Relaxed point defects in Zn2InAgTe4 (I-4)

Each is one defect in a periodic cell, named by the atoms that it adds and removes. Nearby atoms may have rearranged, and its site needn't be the most stable one. Unless it was free, the lattice is the bulk crystal's, which may come from another functional.

One Te vacancy (Ag6In6Te23Zn12, charge +2), relaxed in r2SCAN+rVV10:
47
Lattice="3.1333 -9.3998 -6.2352 3.1333 9.3998 -6.2352 9.3998 -3.1333 6.2352" pbc="T T T"
Zn 6.236 -3.138 -9.442
Ag 9.714 -0.278 -8.973
Zn 5.946 3.464 -8.964
Te 4.694 -4.598 -7.851
Te 7.761 -1.693 -7.832
Te 4.615 1.633 -7.806
In 6.825 -5.889 -6.678
Zn 9.433 -3.045 -6.257
Zn 3.202 -3.091 -6.241
In 6.288 0.044 -6.191
In 12.51 -0.014 -6.228
Zn 9.394 3.114 -6.177
In 6.272 6.245 -6.172
Te 4.556 4.65 -4.653
Te 14.14 -4.684 -4.646
Te 8.027 -4.591 -4.593
Te 4.584 -1.561 -4.648
Te 10.818 -1.526 -4.635
Te 7.924 1.635 -4.592
Ag 12.452 -3.114 -3.151
Zn 3.062 0.011 -3.221
Zn 9.45 -6.266 -3.13
Ag 6.247 -3.084 -3.123
Zn 9.384 0.043 -3.096
Ag 6.183 3.132 -3.02
Te 10.957 -11.073 -1.633
Te 7.845 -7.639 -1.564
Te 4.771 -4.792 -1.556
Te 11.018 -4.841 -1.59
Te 1.616 -1.501 -1.621
Te 7.85 -1.474 -1.596
Te 4.72 1.284 -1.593
Te 10.991 1.473 -1.603
Te 7.792 4.844 -1.595
Zn 12.175 5.828 -0.39
In 9.403 -3.183 -0.01
Zn 6.359 -0.056 0.02
Zn 12.479 -0.002 -0.01
In 9.343 3.102 -0.028
Te 11.175 -7.866 1.505
Te 7.74 -4.748 1.608
Te 4.829 -1.539 1.567
Te 11.039 -1.539 1.559
Te 7.709 1.532 1.599
Ag 9.472 -6.333 3.068
Zn 6.256 -3.159 3.067
Ag 9.405 -0.006 3.106

One Te vacancy (Ag6In6Te23Zn12, charge -2), relaxed in r2SCAN+rVV10:
47
Lattice="3.1333 -9.3998 -6.2352 3.1333 9.3998 -6.2352 9.3998 -3.1333 6.2352" pbc="T T T"
Zn 6.146 -3.2 -9.268
Zn 5.959 3.434 -9.094
Te 7.88 -1.577 -7.972
Te 4.628 1.638 -7.834
Te 4.863 -4.791 -7.62
Zn 3.277 -3.188 -6.377
Zn 9.329 -3.12 -6.268
In 6.34 0.007 -6.25
Zn 3.579 -8.974 -6.019
In 5.821 -7.291 -5.367
Te 7.863 -4.791 -4.906
Te 14.411 -4.622 -4.724
Te 4.615 -1.577 -4.707
Te 10.829 -1.566 -4.71
Te 7.942 1.638 -4.612
Te 4.572 4.665 -4.633
Ag 6.277 -9.259 -3.347
Zn 9.345 -6.134 -3.267
Ag 6.394 -3.175 -3.276
Ag 12.554 -3.202 -3.28
Zn 3.219 -0.025 -3.096
Zn 9.421 -0.002 -3.134
Ag 6.213 3.139 -2.988
Te 7.793 -7.663 -1.683
Te 11.025 -4.851 -1.651
Te 4.765 -4.8 -1.653
Te 11.046 -11.124 -1.57
Te 7.829 -1.473 -1.627
Te 1.521 -1.413 -1.632
Te 10.977 1.452 -1.574
Te 7.858 4.862 -1.58
Te 4.578 1.495 -1.471
In 9.398 -9.403 -0.122
In 3.066 -3.135 -0.076
Zn 6.248 0.039 -0.102
Zn 6.267 -6.293 -0.034
In 9.469 -3.143 -0.049
Zn 12.496 -0.012 0.036
In 9.431 3.191 0.095
Te 11.1 -7.772 1.498
Te 7.71 -4.705 1.519
Te 4.811 -1.564 1.499
Te 11.072 -1.561 1.624
Te 7.687 1.529 1.587
Ag 9.379 -6.26 3.102
Zn 6.305 -3.086 3.109
Ag 9.419 0.101 3.203

One Te vacancy (Ag6In6Te23Zn12, charge +1, atomic moments summing to 0.6 μB), relaxed in r2SCAN+rVV10:
47
Lattice="3.1333 -9.3998 -6.2352 3.1333 9.3998 -6.2352 9.3998 -3.1333 6.2352" pbc="T T T"
Zn 6.145 -3.118 -9.408
Zn 5.953 3.471 -8.956
Ag 9.719 -0.286 -8.941
Te 4.622 -4.586 -7.868
Te 7.765 -1.707 -7.808
Te 4.632 1.642 -7.772
In 7.242 -5.519 -7.203
Zn 3.195 -3.112 -6.285
In 6.291 0.02 -6.167
In 12.504 -0.017 -6.223
Zn 9.402 3.094 -6.168
In 6.252 6.234 -6.171
Zn 9.38 -3.103 -6.148
Te 14.137 -4.633 -4.664
Te 4.577 -1.606 -4.67
Te 7.936 -4.66 -4.589
Te 10.802 -1.513 -4.623
Te 7.914 1.64 -4.573
Te 4.528 4.67 -4.632
Zn 9.435 -6.225 -3.169
Zn 3.127 -0.015 -3.209
Ag 6.253 -3.082 -3.112
Ag 12.449 -3.083 -3.126
Zn 9.366 0.042 -3.068
Zn 9.394 6.226 -3.146
Ag 6.155 3.105 -2.968
Te 10.963 -11.052 -1.647
Te 7.862 -7.634 -1.567
Te 11.013 -4.843 -1.596
Te 1.611 -1.512 -1.631
Te 7.849 -1.488 -1.569
Te 10.982 1.467 -1.571
Te 7.802 4.85 -1.557
Te 4.777 -4.79 -1.54
Te 4.688 1.192 -1.537
Zn 12.182 5.849 -0.417
In 9.409 -3.194 -0.022
Zn 6.328 -0.08 0.02
Zn 12.469 -0.018 0.028
In 9.338 3.099 0
Te 11.174 -7.872 1.508
Te 7.745 -4.759 1.618
Te 4.819 -1.57 1.593
Te 11.05 -1.584 1.581
Te 7.68 1.526 1.587
Ag 9.467 -6.359 3.081
Ag 9.412 0.002 3.062

One Te vacancy (Ag6In6Te23Zn12, charge -1, atomic moments summing to 0.5 μB), loosely relaxed in r2SCAN+rVV10:
47
Lattice="3.1333 -9.3998 -6.2352 3.1333 9.3998 -6.2352 9.3998 -3.1333 6.2352" pbc="T T T"
Zn 6.198 -3.211 -9.244
Zn 5.941 3.461 -9.039
Te 7.889 -1.563 -7.976
Te 4.617 1.644 -7.812
Te 4.866 -4.801 -7.622
Zn 3.268 -3.2 -6.377
Zn 9.283 -3.153 -6.277
In 12.473 -0.024 -6.315
Zn 3.466 -9.195 -6.154
In 6.33 0.004 -6.249
Zn 9.398 3.117 -6.247
In 6.253 6.293 -6.215
In 5.777 -7.214 -5.563
Te 7.832 -4.837 -4.876
Te 14.391 -4.631 -4.68
Te 4.622 -1.601 -4.714
Te 10.795 -1.602 -4.699
Te 7.944 1.624 -4.617
Te 4.578 4.676 -4.628
Ag 6.197 -9.158 -3.394
Zn 9.366 -6.144 -3.252
Ag 6.387 -3.183 -3.261
Ag 12.54 -3.178 -3.25
Zn 3.257 -0.014 -3.126
Zn 9.413 -0.004 -3.128
Ag 6.226 3.138 -3.017
Te 7.79 -7.662 -1.676
Te 11.053 -11.072 -1.556
Te 11.032 -4.855 -1.64
Te 4.754 -4.766 -1.61
Te 1.587 -1.454 -1.643
Te 7.841 -1.488 -1.622
Te 10.984 1.462 -1.587
Te 7.847 4.866 -1.59
Te 4.63 1.476 -1.494
Zn 6.295 0.034 -0.097
In 9.48 -3.144 -0.038
Zn 12.488 0.001 0.044
In 9.451 3.211 0.044
Te 11.1 -7.816 1.486
Te 7.713 -4.684 1.549
Te 11.08 -1.56 1.636
Te 4.828 -1.488 1.567
Te 7.73 1.567 1.563
Ag 9.398 -6.275 3.072
Zn 6.308 -3.075 3.14
Ag 9.429 0.122 3.175

One In vacancy (Ag6In5Te24Zn12, charge -3), relaxed in r2SCAN+rVV10:
47
Lattice="3.1333 -9.3998 -6.2352 3.1333 9.3998 -6.2352 9.3998 -3.1333 6.2352" pbc="T T T"
Zn 6.272 -0.011 -12.418
Zn 6.437 -3.085 -9.26
Ag 9.32 -0.111 -9.25
Zn 6.126 3.092 -9.242
Te 4.693 -4.563 -7.821
Te 7.683 -1.561 -7.629
Te 4.866 1.556 -7.636
Zn 9.325 -3.059 -6.36
Zn 3.232 3.057 -6.363
In 6.252 -6.284 -6.233
In 12.498 0.005 -6.202
In 6.277 6.224 -6.228
Zn 3.224 -3.049 -6.135
Zn 9.299 3.06 -6.135
Te 7.818 1.399 -4.869
Te 4.71 -1.404 -4.845
Te 7.949 -4.672 -4.661
Te 4.567 -7.836 -4.595
Te 14.228 -4.69 -4.585
Te 10.828 -1.614 -4.643
Te 4.574 4.658 -4.648
Ag 6.145 -3.052 -3.217
Zn 3.193 -0.143 -3.224
Zn 9.334 0.134 -3.247
Ag 6.388 3.04 -3.233
Zn 9.385 -6.251 -3.11
Ag 12.531 3.132 -3.107
Zn 9.399 6.255 -3.124
Ag 12.605 -2.996 -3.023
Te 10.979 -11.091 -1.566
Te 7.799 -7.711 -1.588
Te 4.739 -4.812 -1.605
Te 11.003 -4.815 -1.594
Te 1.56 -1.442 -1.563
Te 7.822 -1.438 -1.643
Te 4.699 1.449 -1.635
Te 10.973 1.424 -1.591
Te 7.808 4.797 -1.605
Zn 6.262 -0.002 -0.055
In 9.418 -3.096 -0.024
In 9.443 3.156 -0.007
Te 11.101 -7.808 1.572
Te 7.718 -4.707 1.562
Te 4.816 -1.531 1.585
Te 11.11 -1.536 1.582
Te 7.707 1.56 1.568
Ag 9.41 0.006 3.124

One interstitial Te atom (Ag6In6Te25Zn12, charge -2), loosely relaxed in r2SCAN+rVV10:
49
Lattice="3.1333 -9.3998 -6.2352 3.1333 9.3998 -6.2352 9.3998 -3.1333 6.2352" pbc="T T T"
Zn 6.285 -0.043 -12.397
Zn 6.189 3.113 -9.371
Zn 5.778 -2.836 -9.248
Te 7.827 -1.825 -7.972
Te 4.504 -4.565 -7.753
Te 4.638 1.986 -7.553
Zn 9.436 -3.308 -6.483
In 6.167 -0.101 -6.479
In 6.252 -6.192 -6.262
In 12.533 -0.088 -6.281
Zn 9.368 3.065 -6.314
Te 3.032 5.406 -5.269
Te 10.819 -1.778 -4.858
Te 7.935 1.364 -4.905
Te 4.614 -7.787 -4.67
Te 7.993 -4.658 -4.729
Te 4.481 -1.559 -4.716
Te 14.148 -3.866 -4.168
Te 5.772 4.902 -4.067
Zn 9.285 -0.296 -3.457
Ag 6.229 -3.118 -3.299
Ag 6.253 -9.454 -3.186
Zn 9.38 -6.322 -3.206
Zn 9.336 6.266 -3.151
Zn 3.021 -0.068 -3.112
Ag 12.35 3.006 -2.956
Ag 6.732 2.619 -2.862
Ag 12.154 -2.67 -2.607
Te 10.557 1.227 -1.902
Te 4.796 -4.862 -1.739
Te 7.718 -1.492 -1.67
Te 11.021 -11.156 -1.607
Te 7.829 -7.772 -1.638
Te 10.87 -4.841 -1.566
Te 4.623 1.44 -1.628
Te 1.535 -1.562 -1.534
Te 8.064 4.658 -1.516
Zn 11.959 -0.023 -0.103
Zn 6.409 0.189 -0.077
In 9.205 -3.204 -0.015
In 3.439 -3.099 -0.019
Zn 12.376 -6.301 0.078
In 9.91 3.381 0.266
Te 5.043 -1.362 1.53
Te 7.807 1.721 1.484
Te 10.941 -7.845 1.637
Te 7.608 -4.817 1.603
Te 10.886 -1.663 1.612
Ag 9.262 0.048 3.074

One interstitial Te atom (Ag6In6Te25Zn12, charge -1, atomic moments summing to 0.6 μB), loosely relaxed in r2SCAN+rVV10:
49
Lattice="3.1333 -9.3998 -6.2352 3.1333 9.3998 -6.2352 9.3998 -3.1333 6.2352" pbc="T T T"
Zn 6.267 -0.015 -12.401
Ag 9.374 -0.048 -9.389
Zn 6.205 3.14 -9.378
Zn 5.789 -2.877 -9.254
Te 7.782 -1.785 -7.943
Te 4.503 -4.574 -7.744
Te 4.661 1.841 -7.681
Zn 9.417 -3.269 -6.451
In 6.183 -0.107 -6.369
In 12.519 -0.057 -6.269
In 6.227 -6.203 -6.242
Te 3.161 5.254 -5.234
Te 10.739 -1.671 -4.833
Te 7.89 1.473 -4.85
Te 7.986 -4.666 -4.727
Te 4.473 -1.571 -4.676
Te 4.584 -7.811 -4.643
Te 14.003 -4.102 -4.38
Te 5.76 4.997 -4.069
Zn 9.211 -0.184 -3.398
Ag 6.253 -3.113 -3.283
Zn 9.386 -6.292 -3.191
Zn 3.002 -0.068 -3.102
Ag 12.395 3.088 -3.007
Ag 12.191 -2.763 -2.781
Ag 6.611 2.692 -2.825
Te 10.719 1.22 -1.888
Te 4.799 -4.852 -1.73
Te 7.721 -1.471 -1.65
Te 11.006 -11.126 -1.594
Te 7.827 -7.754 -1.64
Te 10.879 -4.829 -1.571
Te 4.592 1.423 -1.593
Te 1.533 -1.544 -1.505
Te 8.042 4.688 -1.516
Zn 6.253 -6.317 -0.079
In 3.5 -3.03 -0.051
Zn 12.111 -0.155 -0.11
Zn 6.402 0.186 -0.068
In 9.229 -3.191 -0.018
Zn 12.382 -6.285 0.07
In 9.838 3.178 0.136
Te 7.807 1.698 1.51
Te 10.956 -7.828 1.633
Te 7.611 -4.789 1.595
Te 10.894 -1.663 1.617
Te 5.047 -1.328 1.568
Zn 6.227 -3.115 3.093
Ag 9.29 0.033 3.085

One interstitial Ag atom (Ag7In6Te24Zn12, charge +1), relaxed in r2SCAN+rVV10:
49
Lattice="3.1333 -9.3998 -6.2352 3.1333 9.3998 -6.2352 9.3998 -3.1333 6.2352" pbc="T T T"
Ag 9.391 -0.012 -9.359
Zn 6.255 -3.134 -9.343
Zn 6.271 3.122 -9.349
Te 4.672 -4.605 -7.849
Te 7.835 -1.681 -7.829
Te 4.681 1.683 -7.836
Zn 9.394 -3.102 -6.25
Zn 3.169 3.132 -6.25
In 6.25 -6.272 -6.232
Zn 3.149 -3.176 -6.24
In 6.269 0.008 -6.24
Zn 9.382 3.11 -6.223
In 6.277 6.243 -6.199
Te 7.969 -4.682 -4.678
Te 4.577 -1.59 -4.669
Te 10.853 -1.586 -4.657
Te 4.58 -7.852 -4.639
Te 14.238 -4.66 -4.643
Te 7.941 1.581 -4.63
Te 4.555 4.68 -4.634
Ag 6.175 -3.245 -3.207
Zn 9.411 -0.005 -3.15
Ag 12.536 -3.125 -3.13
Ag 6.265 3.15 -3.13
Zn 9.291 -6.173 -2.984
Zn 3.235 -0.115 -2.983
Te 11.032 1.529 -1.651
Te 11.014 -11.061 -1.627
Te 7.786 -7.739 -1.562
Te 4.703 -4.843 -1.563
Te 11.026 -4.83 -1.588
Te 7.78 -1.533 -1.65
Te 4.745 1.469 -1.578
Te 7.793 4.859 -1.618
Te 1.554 -1.459 -1.528
Zn 12.524 -12.498 -0.004
In 9.422 -9.411 -0.011
In 9.42 -3.217 0.015
Zn 6.252 -0.004 -0.007
In 9.386 3.236 -0.008
Ag 9.411 0.002 0.127
Te 11.103 -7.835 1.582
Te 7.674 -4.717 1.594
Te 11.197 -1.659 1.619
Te 4.829 -1.536 1.586
Te 7.619 1.665 1.614
Ag 9.504 -6.159 3.012
Ag 9.412 0.006 3.005
Zn 6.268 -3.101 3.122

One interstitial In atom (Ag6In7Te24Zn12, charge +3), relaxed in r2SCAN+rVV10:
49
Lattice="3.1333 -9.3998 -6.2352 3.1333 9.3998 -6.2352 9.3998 -3.1333 6.2352" pbc="T T T"
Ag 9.365 -0.028 -9.36
Zn 6.238 -3.123 -9.317
Te 4.672 -4.616 -7.85
Te 4.712 1.67 -7.872
Te 7.818 -1.677 -7.823
Zn 9.381 -3.069 -6.262
Zn 3.336 3.135 -6.264
Zn 3.141 -9.303 -6.223
In 6.243 -6.261 -6.207
Zn 3.153 -3.23 -6.201
In 6.26 -0.002 -6.246
Zn 9.359 3.073 -6.234
In 6.279 6.237 -6.196
Te 8.012 -4.687 -4.678
Te 4.552 -1.571 -4.659
Te 10.885 -1.604 -4.689
Te 4.599 -7.836 -4.622
Te 14.274 -4.604 -4.614
Te 7.903 1.582 -4.637
Te 4.553 4.708 -4.606
Ag 6.159 -3.271 -3.265
Zn 9.412 -0.018 -3.283
Ag 6.27 3.167 -3.151
Zn 3.184 -6.262 -3.1
Ag 12.527 -3.116 -3.126
Zn 9.22 -6.148 -2.892
Zn 3.264 -0.198 -2.871
Te 7.748 4.921 -1.673
Te 11.03 -11.045 -1.642
Te 7.762 -7.777 -1.558
Te 11.093 -4.897 -1.621
Te 7.843 -1.555 -1.59
Te 4.723 1.518 -1.615
Te 10.974 1.527 -1.6
Te 4.728 -4.823 -1.55
Te 1.511 -1.472 -1.49
In 9.441 -9.401 -0.019
In 9.429 -3.453 0.03
Zn 6.094 0.004 -0.03
In 9.39 3.463 -0.028
In 9.412 -0.003 0.169
Te 11.202 -1.711 1.54
Te 7.625 1.715 1.522
Te 11.099 -7.859 1.615
Te 7.615 -4.78 1.642
Te 4.811 -1.536 1.601
Ag 9.536 -6.143 2.986
Ag 9.424 0.011 2.989
Zn 6.281 -3.061 3.122

Te in place of one Ag atom (Ag5In6Te25Zn12, charge +3), loosely relaxed in r2SCAN+rVV10:
48
Lattice="3.1333 -9.3998 -6.2352 3.1333 9.3998 -6.2352 9.3998 -3.1333 6.2352" pbc="T T T"
Zn 6.163 -3.061 -9.223
Te 4.611 -4.601 -7.836
Te 7.861 -1.659 -7.843
Te 4.694 1.697 -7.841
In 6.175 -0.06 -6.284
Zn 3.139 -9.375 -6.238
In 6.186 -6.17 -6.17
Zn 9.289 -3.085 -6.184
Te 14.23 -4.662 -4.65
Te 4.581 -1.645 -4.653
Te 10.843 -1.59 -4.666
Te 8.117 1.42 -4.71
Te 4.44 4.866 -4.735
Te 4.578 -7.854 -4.646
Te 7.959 -4.692 -4.632
Zn 3.068 -0.061 -3.279
Zn 3.133 -6.265 -3.154
Ag 6.263 -9.362 -3.114
Zn 9.387 -6.265 -3.084
Ag 6.26 -3.163 -3.107
Ag 12.526 -3.127 -3.107
Te 6.273 3.128 -3.118
Zn 9.506 -0.099 -2.974
Te 10.939 -11.116 -1.562
Te 7.804 -7.716 -1.584
Te 4.715 -4.85 -1.598
Te 10.996 -4.828 -1.61
Te 7.813 -1.49 -1.598
Te 1.571 -1.404 -1.585
Te 11.042 1.468 -1.582
Te 4.586 1.321 -1.516
Te 7.938 4.932 -1.511
In 3.238 -3.069 -0.083
In 9.403 -9.367 0.011
Zn 12.489 -6.275 -0.006
Zn 6.33 -6.189 -0.043
In 9.418 -3.168 -0.025
Zn 12.505 -0.09 -0.034
Zn 6.379 -0.049 0.023
In 9.464 3.031 0.099
Te 11.084 -7.809 1.6
Te 7.744 -4.732 1.597
Te 4.811 -1.485 1.584
Te 11.047 -1.534 1.576
Te 7.685 1.546 1.619
Zn 6.338 -3.059 2.973
Ag 9.447 -6.24 3.128
Ag 9.347 -0.044 3.132

Te in place of one Ag atom (Ag5In6Te25Zn12, charge +1), loosely relaxed in r2SCAN+rVV10:
48
Lattice="3.1333 -9.3998 -6.2352 3.1333 9.3998 -6.2352 9.3998 -3.1333 6.2352" pbc="T T T"
Zn 6.304 -3.153 -9.43
Te 4.664 -4.53 -7.874
Te 7.812 -1.659 -7.854
Te 4.618 1.754 -7.84
In 6.138 -0.008 -6.33
In 6.17 -6.167 -6.213
Zn 9.272 -3.031 -6.182
In 6.175 6.267 -6.24
Te 8.164 1.386 -4.852
Te 4.557 -7.837 -4.65
Te 4.55 -1.591 -4.667
Te 7.934 -4.674 -4.65
Te 14.263 -4.665 -4.639
Te 10.903 -1.64 -4.649
Te 4.614 4.646 -4.621
Zn 3.02 -0.013 -3.262
Ag 6.251 -9.377 -3.118
Zn 3.11 -6.263 -3.135
Zn 9.393 -6.258 -3.125
Ag 12.576 -3.172 -3.101
Ag 6.243 -3.125 -3.125
Zn 9.49 -0.101 -3.074
Te 6.847 2.599 -2.567
Te 10.971 -11.056 -1.597
Te 7.798 -7.687 -1.607
Te 4.659 -4.777 -1.614
Te 10.969 -4.813 -1.608
Te 1.517 -1.408 -1.617
Te 7.79 -1.443 -1.607
Te 10.973 1.478 -1.62
Te 4.509 1.268 -1.434
Te 7.958 5.012 -1.417
Zn 6.292 -6.13 -0.095
Zn 12.514 -12.507 -0.02
In 9.381 -9.372 -0.01
Zn 12.504 -6.267 -0.031
In 9.396 -3.12 -0.032
Zn 12.521 0.11 0.002
Zn 6.275 -0.081 0.065
In 9.451 3.098 0.073
Te 11.048 -1.483 1.531
Te 11.081 -7.804 1.57
Te 7.722 -4.708 1.578
Te 4.763 -1.575 1.6
Te 7.675 1.553 1.583
Zn 6.315 -3.074 3.033
Ag 9.411 -6.26 3.105
Ag 9.383 0.025 3.12

Te in place of one Ag atom (Ag5In6Te25Zn12, charge +2, atomic moments summing to 0.6 μB), loosely relaxed in r2SCAN+rVV10:
48
Lattice="3.1333 -9.3998 -6.2352 3.1333 9.3998 -6.2352 9.3998 -3.1333 6.2352" pbc="T T T"
Zn 6.26 -3.14 -9.299
Te 4.623 -4.567 -7.856
Te 7.844 -1.655 -7.844
Te 4.648 1.726 -7.848
In 6.143 -0.037 -6.32
In 6.159 -6.164 -6.186
Zn 9.277 -3.038 -6.161
Te 8.155 1.398 -4.837
Te 4.56 -1.62 -4.668
Te 4.56 -7.842 -4.638
Te 7.94 -4.682 -4.643
Te 14.287 -4.684 -4.633
Te 10.893 -1.621 -4.642
Te 4.554 4.706 -4.649
Zn 3.013 -0.07 -3.272
Ag 6.262 -9.363 -3.118
Zn 3.115 -6.256 -3.14
Zn 9.395 -6.262 -3.121
Ag 12.572 -3.179 -3.11
Ag 6.252 -3.135 -3.123
Zn 9.497 -0.086 -3.045
Te 6.621 2.805 -2.771
Te 10.98 -11.066 -1.578
Te 7.815 -7.701 -1.603
Te 4.691 -4.808 -1.611
Te 10.972 -4.814 -1.613
Te 1.531 -1.436 -1.585
Te 7.79 -1.441 -1.617
Te 10.996 1.481 -1.591
Te 4.476 1.28 -1.468
Te 7.964 5.029 -1.445
Zn 6.331 -6.147 -0.089
Zn 12.533 -12.504 -0.01
In 9.395 -9.371 0.002
Zn 12.484 -6.265 -0.025
In 3.151 -3.115 -0.022
In 9.389 -3.131 -0.046
Zn 6.289 -0.051 0.024
Zn 12.508 -0.006 -0.008
In 9.459 3.102 0.086
Te 11.08 -7.801 1.585
Te 7.734 -4.71 1.585
Te 4.791 -1.532 1.599
Te 11.035 -1.523 1.554
Te 7.674 1.559 1.567
Zn 6.348 -3.046 3.012
Ag 9.412 -6.256 3.112
Ag 9.359 0.005 3.098

Te in place of one In atom (Ag6In5Te25Zn12, charge +1), relaxed in r2SCAN+rVV10:
48
Lattice="3.1333 -9.3998 -6.2352 3.1333 9.3998 -6.2352 9.3998 -3.1333 6.2352" pbc="T T T"
Zn 6.236 -3.168 -9.395
Te 7.966 -1.803 -7.907
Te 4.57 1.814 -7.93
Te 4.687 -4.586 -7.825
Te 6.265 -0.013 -6.266
In 6.269 -6.272 -6.237
Zn 9.442 -3.193 -6.2
Zn 15.647 -3.133 -6.233
Te 4.575 -7.856 -4.652
Te 10.83 -1.57 -4.662
Te 4.593 4.674 -4.657
Te 7.955 -4.695 -4.644
Te 14.214 -4.673 -4.638
Te 4.488 -1.692 -4.551
Te 8.02 1.663 -4.58
Zn 3.164 -6.229 -3.172
Ag 6.285 -9.386 -3.136
Zn 9.403 -6.278 -3.124
Ag 6.298 -3.155 -3.084
Ag 12.494 -3.131 -3.136
Zn 3.1 0.025 -3.083
Zn 9.422 -0.033 -3.077
Ag 6.246 3.136 -3.085
Ag 12.528 3.144 -3.103
Te 10.985 -11.09 -1.591
Te 7.821 -7.717 -1.591
Te 4.708 -4.821 -1.583
Te 10.974 -4.819 -1.597
Te 1.535 -1.445 -1.575
Te 7.812 -1.443 -1.573
Te 4.718 1.435 -1.578
Te 10.976 1.465 -1.588
Te 7.831 4.81 -1.597
In 9.41 -9.4 -0.01
Zn 12.499 -6.298 -0.048
Zn 6.312 -6.231 -0.036
In 3.135 -3.118 0
In 9.402 -3.139 0.002
Zn 6.27 0.008 0.014
Zn 12.487 0.036 0.028
In 9.394 3.131 0.017
Te 11.072 -7.796 1.585
Te 7.714 -4.716 1.597
Te 11.085 -1.551 1.589
Te 4.828 -1.55 1.587
Te 7.714 1.544 1.596
Zn 6.27 -3.129 3.114
Ag 9.4 -0.001 3.123

Ag in place of one Te atom (Ag7In6Te23Zn12, charge -1), loosely relaxed in r2SCAN+rVV10:
48
Lattice="3.1333 -9.3998 -6.2352 3.1333 9.3998 -6.2352 9.3998 -3.1333 6.2352" pbc="T T T"
Zn 6.12 2.925 -9.506
Zn 6.183 -3.229 -9.304
Te 7.807 -1.596 -7.943
Te 4.594 1.653 -7.798
Te 4.858 -4.728 -7.621
Zn 9.472 -2.988 -6.374
Zn 3.265 -3.167 -6.275
In 6.25 0.014 -6.227
Zn 15.465 -3.045 -5.954
In 6.363 -6.489 -5.662
Te 8.15 -4.465 -4.693
Te 10.909 -1.502 -4.732
Te 7.972 1.607 -4.683
Te 4.556 4.689 -4.671
Te 14.088 -4.833 -4.621
Te 4.589 -1.567 -4.61
Ag 4.526 -8.063 -4.516
Zn 9.457 -6.145 -3.198
Ag 12.481 -3.138 -3.168
Zn 9.427 0.004 -3.163
Ag 6.262 3.149 -3.156
Ag 6.478 -9.481 -3.112
Ag 6.293 -3.17 -3.114
Zn 3.168 0.041 -3.051
Te 4.627 -4.915 -1.759
Te 7.829 -7.61 -1.68
Te 10.983 -11.077 -1.593
Te 11.044 -4.845 -1.553
Te 7.86 -1.45 -1.609
Te 4.734 1.526 -1.571
Te 10.983 1.472 -1.621
Te 7.836 4.842 -1.645
Te 1.477 -1.297 -1.494
In 9.44 -9.296 -0.077
Zn 6.21 -6.231 -0.09
In 3.048 -3.182 -0.145
Zn 6.251 0.009 -0.101
In 9.445 -3.135 -0.009
Zn 12.477 0.009 0.014
In 9.297 3.06 -0.01
Te 4.8 -1.616 1.435
Te 7.703 -4.727 1.532
Te 11.129 -7.777 1.572
Te 11.071 -1.537 1.624
Te 7.656 1.476 1.618
Ag 9.449 -6.185 3.142
Zn 6.285 -3.107 3.07
Ag 9.455 0.09 3.213

Ag in place of one Te atom (Ag7In6Te23Zn12, charge -3), relaxed in r2SCAN+rVV10:
48
Lattice="3.1333 -9.3998 -6.2352 3.1333 9.3998 -6.2352 9.3998 -3.1333 6.2352" pbc="T T T"
Zn 6.401 0.786 -11.533
Zn 5.899 2.613 -9.707
Zn 6.161 -3.214 -9.369
Ag 9.639 -0.501 -9.294
Te 7.737 -1.693 -7.812
Te 4.74 -4.672 -7.738
Te 4.476 1.622 -7.717
Zn 3.154 -3.254 -6.195
Zn 9.509 -2.992 -6.234
In 6.179 0.005 -6.177
In 6.222 -6.645 -6.087
Te 8.022 -4.595 -4.867
Te 10.981 -1.432 -4.75
Te 7.954 1.593 -4.659
Te 4.606 4.82 -4.743
Te 14.24 -4.641 -4.623
Te 4.501 -1.624 -4.576
Ag 5.152 -7.533 -3.805
Zn 9.285 -6.19 -3.273
Ag 6.261 -3.294 -3.156
Zn 9.446 -0.028 -3.163
Ag 6.289 3.302 -3.195
Ag 12.401 -3.206 -3.149
Zn 3.049 0.013 -3.025
Te 4.616 -5.202 -1.95
Te 7.491 -7.603 -1.909
Te 7.832 -1.516 -1.658
Te 4.86 1.436 -1.737
Te 10.937 -4.963 -1.588
Te 10.96 1.508 -1.587
Te 7.895 4.904 -1.606
Te 11.279 -11.231 -1.438
Te 1.284 -0.947 -1.336
In 3.089 -3.07 -0.59
In 9.455 -9.265 -0.469
Zn 6.153 -6.227 -0.091
Zn 6.262 -0.031 -0.058
In 9.42 -3.181 -0.037
Zn 12.483 0.098 0.089
In 9.389 3.184 0.068
Te 4.947 -1.755 1.431
Te 7.754 -4.825 1.536
Te 10.994 -7.835 1.613
Te 11.042 -1.542 1.568
Te 7.672 1.518 1.59
Zn 6.478 -3.11 3.148
Ag 9.378 0.026 3.162
Ag 9.579 -6.11 3.337

Ag in place of one Te atom (Ag7In6Te23Zn12, charge -2, atomic moments summing to 0.6 μB), loosely relaxed in r2SCAN+rVV10:
48
Lattice="3.1333 -9.3998 -6.2352 3.1333 9.3998 -6.2352 9.3998 -3.1333 6.2352" pbc="T T T"
Zn 6.175 0.19 -12.174
Zn 6.112 2.816 -9.482
Zn 6.167 -3.213 -9.313
Ag 9.62 -0.148 -9.275
Te 7.785 -1.612 -7.904
Te 4.524 1.663 -7.736
Te 4.846 -4.713 -7.639
Zn 9.459 -2.986 -6.324
Zn 3.244 -3.212 -6.234
In 6.22 0.025 -6.215
In 6.389 -6.62 -5.823
Te 8.101 -4.518 -4.737
Te 10.914 -1.488 -4.719
Te 7.994 1.606 -4.702
Te 4.542 4.735 -4.689
Te 14.14 -4.754 -4.633
Te 4.574 -1.593 -4.601
Ag 4.612 -8.021 -4.427
Zn 9.427 -6.143 -3.208
Zn 9.421 0.001 -3.152
Ag 6.305 3.219 -3.224
Ag 6.281 -3.217 -3.112
Ag 12.471 -3.148 -3.15
Zn 3.146 0.027 -3.058
Te 4.599 -4.975 -1.786
Te 7.789 -7.592 -1.7
Te 4.842 1.474 -1.694
Te 11.007 -11.079 -1.57
Te 7.86 -1.488 -1.617
Te 10.964 1.485 -1.608
Te 7.838 4.878 -1.635
Te 11.038 -4.88 -1.546
Te 1.424 -1.249 -1.519
In 3.084 -3.131 -0.208
In 9.439 -9.266 -0.111
Zn 6.201 -6.206 -0.114
Zn 6.271 -0.003 -0.094
In 9.445 -3.158 -0.002
In 9.313 3.112 0.016
Zn 12.442 0.038 0.061
Te 7.687 -4.732 1.531
Te 4.839 -1.587 1.464
Te 11.119 -7.813 1.614
Te 11.039 -1.538 1.638
Te 7.657 1.493 1.609
Ag 9.445 -6.196 3.138
Zn 6.309 -3.084 3.083
Ag 9.433 0.104 3.221
